Relaxed point defects in Ca3As2Cd2Se2 (Pnnm)

Each is one defect in a periodic cell, named by the atoms that it adds and removes. Nearby atoms may have rearranged, and its site needn't be the most stable one. Unless it was free, the lattice is the bulk crystal's, which may come from another functional.

One Se vacancy (As16Ca24Cd16Se15), relaxed in r2SCAN:
71
Lattice="-6.8432 0 8.6519 -6.8432 0 -8.6519 -13.6863 -15.9188 0" pbc="T T T"
As -18.926 -14.692 -6.493
Ca -12.435 -4.831 -6.499
As -8.441 -1.241 -6.463
Ca -14.922 -11.107 -6.395
Se -15.339 -13.166 -4.359
Ca -18.293 -12.818 -4.371
Ca -20.596 -15.831 -4.274
As -15.502 -9.179 -4.334
Cd -12.829 -9.182 -4.321
Cd -14.541 -6.705 -4.33
As -11.871 -6.712 -4.32
Ca -8.996 -3.12 -4.289
Se -12.039 -2.771 -4.339
Cd -16.212 -14.676 -2.186
Ca -14.957 -11.092 -2.212
Se -18.757 -10.744 -2.177
Se -11.939 -10.715 -2.167
Ca -17.115 -7.958 -2.164
Ca -10.282 -7.978 -2.151
Se -15.467 -5.194 -2.167
Ca -12.442 -4.808 -2.155
Cd -11.095 -1.189 -2.244
Cd -4.255 -1.223 -2.201
As -18.896 -14.646 -2.131
Se -8.616 -5.229 -2.139
As -8.467 -1.196 -2.124
Cd -23.105 -14.603 -1.462
Se -15.221 -13.143 0
Ca -18.191 -12.765 0
Ca -11.979 -12.782 0
As -8.669 -9.341 0
Cd -19.676 -9.243 0
As -15.518 -9.216 0
Cd -12.856 -9.189 0
As -18.739 -6.754 0
Cd -7.711 -6.804 0
Cd -14.561 -6.73 0
As -11.885 -6.72 0
Ca -15.833 -3.123 0
Ca -9.051 -3.123 0
Se -12.038 -2.751 0
Se -5.135 -2.777 0
Ca -6.709 -0.156 0
Ca -13.642 -0.089 0
Cd -23.105 -14.603 1.462
As -18.896 -14.646 2.131
Se -8.616 -5.229 2.139
As -8.467 -1.196 2.124
Cd -16.212 -14.676 2.186
Ca -14.957 -11.092 2.212
Se -18.757 -10.744 2.177
Se -11.939 -10.715 2.167
Ca -17.115 -7.958 2.164
Ca -10.282 -7.978 2.151
Se -15.467 -5.194 2.167
Ca -12.442 -4.808 2.155
Cd -11.095 -1.189 2.244
Cd -4.255 -1.223 2.201
Ca -20.596 -15.831 4.274
As -15.502 -9.179 4.334
Cd -12.829 -9.182 4.321
Cd -14.541 -6.705 4.33
As -11.871 -6.712 4.32
Ca -8.996 -3.12 4.289
Se -12.039 -2.771 4.339
Se -15.339 -13.166 4.359
Ca -18.293 -12.818 4.371
Ca -14.922 -11.107 6.395
As -18.926 -14.692 6.493
Ca -12.435 -4.831 6.499
As -8.441 -1.241 6.463
